Relaxed surfaces of GaFeO3 (C2/m)

Miller indices refer to the conventional cell with roughly a = 12.4 Å, b = 3.1 Å, c = 5.8 Å, beta = 103.8°. A slab's termination, or an adsorbate's site, needn't be the most stable one. Unless it was free, the lattice is the bulk crystal's, which may come from another functional.

A (100) slab (8 Fe, 8 Ga and 24 O atoms), relaxed in r2SCAN+U:
40
Lattice="5.8558 0 0 0.0088 6.1567 0 0 0 24.3811" pbc="T T F"
O 2.731 3.077 7.142
O 2.735 6.155 7.142
O 0.172 0 7.16
O 0.177 3.078 7.16
Fe 1.454 1.538 7.399
Fe 1.458 4.617 7.399
Ga 4.374 0 7.994
Ga 4.378 3.078 7.994
O 4.366 1.539 9.048
O 4.37 4.617 9.048
O 1.478 1.537 9.329
O 1.482 4.616 9.329
Ga 1.461 3.077 10.343
Ga 1.465 6.155 10.343
Fe 4.455 1.54 11.029
Fe 4.459 4.619 11.029
O 5.687 3.076 11.169
O 5.691 6.154 11.169
O 3.051 0.001 11.263
O 3.056 3.08 11.263
O 4.256 1.524 13.118
O 4.261 4.602 13.118
O 1.626 1.528 13.212
O 1.63 4.606 13.212
Fe 2.857 3.063 13.352
Fe 2.862 6.142 13.352
Ga 5.851 1.527 14.038
Ga 5.856 4.605 14.038
O 5.835 3.066 15.052
O 5.839 6.145 15.052
O 2.946 3.065 15.333
O 2.951 6.143 15.333
Ga 2.934 1.526 16.387
Ga 2.938 4.604 16.387
Fe 5.858 3.065 16.982
Fe 5.863 6.144 16.982
O 1.28 1.525 17.221
O 4.581 1.527 17.24
O 1.284 4.604 17.221
O 4.586 4.605 17.24

A (11-2) slab (12 Fe, 12 Ga and 36 O atoms), relaxed in r2SCAN+U:
60
Lattice="6.4084 0 0 -2.794 8.0307 0 0 0 26.8312" pbc="T T F"
O 5.37 2.44 7.858
O 2.884 3.807 7.889
O 2.125 1.012 8.146
O 4.268 6.058 8.052
Fe 2.276 5.643 8.195
Fe 1.209 2.769 8.311
Ga 4.818 4.211 8.254
O 0.431 4.626 8.253
O 1.713 7.474 8.294
Ga 4.022 1.28 8.392
Ga -1.332 7.45 9.019
O 0.124 0.133 10.13
O 4.901 4.239 10.14
O 1.12 2.9 10.203
O 2.251 5.533 10.198
O 3.955 1.301 10.292
O -0.131 6.766 10.305
Fe 1.849 7.518 10.324
Fe 0.353 4.724 10.376
Ga 0.638 1.482 11.275
Ga 3.597 4.8 11.267
Fe 3.807 1.661 12.186
O 0.321 4.996 12.291
O 4.131 6.259 12.293
O 1.543 7.622 12.32
O 1.942 0.823 12.424
O -0.687 2.194 12.354
Fe -0.391 6.838 12.408
O 3.166 3.479 12.454
Ga -0.112 3.601 13.396
Ga 2.852 6.938 13.435
O 3.592 1.686 14.408
Fe 3.131 3.702 14.423
O -0.426 7.061 14.378
O 6.221 0.315 14.477
O 1.197 2.918 14.511
O -1.391 4.281 14.539
O 2.419 5.544 14.541
Fe 1.727 0.848 14.645
Ga 4.896 1.027 15.556
Ga -0.857 5.739 15.564
O 1.579 1.208 16.54
Fe 0.891 3.022 16.507
O 2.871 3.773 16.526
Fe 2.387 5.816 16.455
O 0.489 5.007 16.633
O 1.62 7.64 16.629
O 5.41 2.376 16.701
O -2.161 6.301 16.691
Ga 4.072 3.09 17.812
Ga 1.512 1.229 18.439
O 1.027 3.066 18.537
Fe 1.53 7.771 18.52
Fe 0.464 4.897 18.636
O 2.309 5.914 18.579
Ga -2.078 6.329 18.578
O 3.409 1.497 18.685
O -1.528 4.482 18.779
O -0.144 6.733 18.942
O 0.164 0.069 18.974

A (20-1) slab (12 Fe, 12 Ga and 36 O atoms), relaxed in r2SCAN+U:
60
Lattice="6.1567 0 0 1.519 7.4865 0 0 0 27.2877" pbc="T T F"
O 3.05 5.067 7.19
O 6.128 5.067 7.19
Ga 1.51 4.289 7.747
Ga 4.588 4.289 7.747
O 1.519 7.474 7.906
O 4.597 7.474 7.906
O 1.505 2.505 8.003
O 4.584 2.505 8.003
Fe 3.041 6.596 8.609
Fe 6.12 6.596 8.609
Fe 3.04 1.656 8.882
Fe 6.118 1.656 8.882
O 1.512 5.337 9.467
O 4.591 5.337 9.467
O 1.536 0.628 9.99
O 4.614 0.628 9.99
O 3.054 3.112 10.262
O 6.133 3.112 10.262
Ga 1.515 3.989 10.753
Ga 4.594 3.989 10.753
Ga 1.541 0.585 11.82
Ga 4.62 0.585 11.82
O 3.08 1.4 12.448
O 6.159 1.4 12.448
O 3.055 6.37 12.543
O 6.134 6.37 12.543
O 1.531 3.944 12.605
O 4.609 3.944 12.605
Fe 1.515 5.73 13.606
Fe 4.593 5.73 13.606
Fe 3.076 2.944 13.682
Fe 6.154 2.944 13.682
O 1.535 2.304 14.745
O 4.614 2.304 14.745
O 3.06 4.729 14.682
O 6.138 4.729 14.682
O 1.51 7.274 14.84
O 4.589 7.274 14.84
Ga 1.53 0.603 15.468
Ga 4.609 0.603 15.468
Ga 3.075 4.684 16.535
Ga 6.153 4.684 16.535
O 1.536 5.562 17.025
O 4.615 5.562 17.025
O 1.536 0.56 17.297
O 4.614 0.56 17.297
O 3.078 3.337 17.821
O 6.157 3.337 17.821
Fe 1.551 7.018 18.406
Fe 4.629 7.018 18.406
Fe 1.549 2.077 18.678
Fe 4.628 2.077 18.678
O 3.085 6.169 19.285
O 6.163 6.169 19.285
O 3.071 1.2 19.381
O 6.15 1.2 19.381
Ga 3.08 4.385 19.54
Ga 6.159 4.385 19.54
O 1.541 3.607 20.097
O 4.619 3.607 20.097

A (111) slab (16 Fe, 16 Ga and 48 O atoms), relaxed in r2SCAN+U:
80
Lattice="6.4084 0 0 1.1859 13.1702 0 0 0 23.2651" pbc="T T F"
O 4.653 1.71 7.145
O 2.676 4.017 7.053
O 0.654 6.158 7.103
O 5.246 8.295 7.145
O 3.269 10.602 7.053
O 1.247 12.743 7.103
Ga 1.172 0.789 7.759
Fe 1.042 4.304 7.763
Ga 1.765 7.374 7.758
Fe 1.635 10.889 7.763
Fe 4.639 0.042 7.868
Ga 4.087 3.259 7.898
Fe 5.232 6.627 7.868
Ga 4.68 9.844 7.898
O 5.418 4.541 8.322
O 6.011 11.126 8.322
O 3.279 6.574 8.414
O 3.872 13.159 8.414
O 0.915 2.392 8.465
O 1.508 8.977 8.465
O 3.554 2.672 9.649
O 4.147 9.258 9.649
O 5.348 0.281 9.679
O 1.45 4.717 9.701
O 5.941 6.866 9.679
O 2.043 11.302 9.701
Ga 2.791 5.951 10.099
Ga 3.384 12.536 10.099
Fe 1.706 2.687 10.274
Fe 2.299 9.272 10.274
Fe 5.95 5.031 10.392
Fe 6.542 11.616 10.392
Ga 4.874 1.816 10.585
Ga 5.467 8.402 10.585
O 1.73 0.872 11.038
O 6.196 3.047 11.008
O 4.09 5.074 11.035
O 2.323 7.458 11.038
O 6.789 9.632 11.008
O 4.683 11.659 11.035
O 4.292 1.171 12.23
O 6.652 5.372 12.227
O 4.885 7.756 12.23
O 7.245 11.957 12.227
O 2.186 3.198 12.257
O 2.779 9.783 12.257
Ga 3.508 4.428 12.68
Ga 4.101 11.013 12.68
Fe 2.433 1.213 12.873
Fe 3.026 7.799 12.873
Fe 6.676 3.558 12.991
Fe 7.269 10.143 12.991
Ga 5.591 0.293 13.166
Ga 6.184 6.879 13.166
O 0.524 1.527 13.564
O 4.828 3.572 13.617
O 3.034 5.963 13.586
O 1.117 8.112 13.564
O 5.421 10.157 13.617
O 3.627 12.548 13.586
O 1.059 3.853 14.8
O 1.651 10.438 14.8
O 2.964 1.703 14.943
O 5.696 6.255 14.851
O 3.557 8.288 14.943
O 6.289 12.841 14.851
Ga 4.295 2.985 15.367
Fe 3.743 6.202 15.397
Ga 4.888 9.57 15.367
Fe 4.336 12.788 15.397
Fe 0.932 1.94 15.502
Ga 0.802 5.456 15.507
Fe 1.525 8.525 15.502
Ga 1.395 12.041 15.507
O 3.729 4.535 16.12
O 4.322 11.12 16.12
O 1.32 0.086 16.162
O 5.706 2.228 16.212
O 1.913 6.672 16.162
O 6.299 8.813 16.212

A (001) slab (8 Fe, 8 Ga and 24 O atoms), relaxed in r2SCAN+U:
40
Lattice="6.1567 0 0 1.5274 6.2237 0 0 0 24.7765" pbc="T T F"
O 1.531 4.638 7.227
O 4.609 4.638 7.227
O 1.54 1.05 7.787
O 4.618 1.05 7.787
Fe 1.536 3.049 8.063
Fe 4.614 3.049 8.063
Ga 1.528 6.22 8.106
Ga 4.606 6.22 8.106
O 3.075 3.155 9.146
O 6.153 3.155 9.146
O 1.528 5.828 9.982
O 4.607 5.828 9.982
Ga 3.077 2.689 10.919
Ga 6.155 2.689 10.919
O 1.538 1.715 11.076
O 4.616 1.715 11.076
Fe 3.067 5.964 11.181
Fe 6.145 5.964 11.181
O 3.093 4.136 12.044
O 6.171 4.136 12.044
O 1.538 6.18 12.732
O 4.616 6.18 12.732
Fe 1.564 4.352 13.596
Fe 4.643 4.352 13.596
O 1.566 2.377 13.7
O 4.644 2.377 13.7
Ga 3.105 1.403 13.858
Ga 6.183 1.403 13.858
O 3.103 4.487 14.795
O 6.181 4.487 14.795
O 3.107 0.937 15.631
O 6.185 0.937 15.631
Fe 1.567 1.043 16.713
Fe 4.646 1.043 16.713
Ga 3.103 4.095 16.67
Ga 6.181 4.095 16.67
O 1.564 3.042 16.99
O 4.642 3.042 16.99
O 3.1 5.677 17.55
O 6.179 5.677 17.55

A (310) slab (12 Fe, 12 Ga and 36 O atoms), relaxed in r2SCAN+U:
60
Lattice="5.8558 0 0 -1.443 7.6212 0 0 0 28.8924" pbc="T T F"
O -0.068 1.628 7.09
O 2.028 3.877 7.28
O 1.89 6.961 7.388
Ga 4.815 0.357 7.847
Fe 1.085 2.579 8.142
Fe 2.809 5.196 8.202
O 4.478 6.437 8.279
Ga 0.409 6.979 8.546
O 1.571 1.003 9.406
O 4.368 0.995 9.583
O 0.17 3.482 9.586
O 3.048 3.883 9.707
O 1.593 6.029 9.713
Ga 4.413 2.765 10.129
Fe 1.42 4.333 10.819
Fe 2.828 7.152 10.854
Ga 1.431 1.047 11.259
O 5.712 0.331 11.911
O 1.527 2.744 11.999
O 4.377 2.869 11.996
O 0.149 5.295 12.034
O 2.837 5.488 11.999
O 2.949 0.265 12.062
Ga 4.38 4.627 12.571
Fe 4.527 1.312 13.182
Fe 1.326 6.178 13.305
Ga 1.526 2.858 13.841
O -0.096 2.184 14.406
O 4.358 4.753 14.42
O 2.81 7.282 14.378
O 3.068 2.071 14.514
O 1.52 4.6 14.472
O 0.118 7.17 14.487
Ga 4.352 6.496 15.051
Fe 4.552 3.175 15.587
Fe 2.794 0.42 15.711
Ga 1.498 4.727 16.321
O 4.372 1.467 16.83
O 3.041 3.866 16.894
O -0.127 4.059 16.858
O 1.501 6.485 16.896
O 4.35 6.609 16.893
O 1.609 1.401 16.981
Ga 0.035 0.686 17.633
Fe 3.049 2.202 18.038
Fe 4.458 5.02 18.073
Ga 1.465 6.588 18.764
O 4.285 3.324 19.18
O 2.83 5.47 19.186
O 2.953 0.737 19.309
O -0.148 5.871 19.307
O -0.106 0.73 19.487
Ga -0.387 2.375 20.346
O 1.4 2.916 20.613
Fe 3.068 4.158 20.69
Fe -1.063 6.775 20.75
Ga 2.506 1.375 21.046
O 3.988 2.393 21.505
O 3.85 5.477 21.612
O 1.533 0.104 21.802

A (110) slab (8 Fe, 8 Ga and 24 O atoms), relaxed in r2SCAN+U:
40
Lattice="5.8558 0 0 -1.4518 6.2418 0 0 0 26.0413" pbc="T T F"
O 1.048 5.893 7.402
Fe 1.429 1.306 7.791
O 5.625 0.672 8.038
O 4.393 3.713 8.012
O 1.52 3.162 8.083
Ga 0.164 4.428 8.231
Ga 4.011 0.042 8.515
O 2.804 1.297 9.261
Fe 3.193 3.301 9.347
O 0.103 5.078 10.038
O 2.86 5.159 9.961
Fe 1.572 0.672 10.719
O 4.285 2.885 10.993
O 1.552 2.649 11.069
Ga 0.056 3.695 11.278
Ga 2.982 5.752 11.704
O 0.18 0.34 12.013
O 2.909 0.514 12.104
Fe 3.075 2.562 12.457
O 0.062 4.289 13.041
O 2.912 4.433 13.001
Fe -0.101 6.16 13.584
O 1.517 1.967 13.938
O 4.246 2.141 14.028
Ga -0.008 2.97 14.337
Ga 2.918 5.027 14.764
O -1.311 5.838 15.048
O 1.422 6.073 14.973
Fe 2.854 1.808 15.322
O 2.872 3.644 16.003
O 0.115 3.563 16.081
Fe -0.219 5.421 16.694
O 1.622 1.183 16.781
Ga 0.415 2.438 17.526
Ga 2.81 4.294 17.81
O 4.657 1.808 18.003
O 4.437 5.009 18.029
O 1.454 5.56 17.958
Fe 2.997 1.174 18.251
O 1.927 2.83 18.639
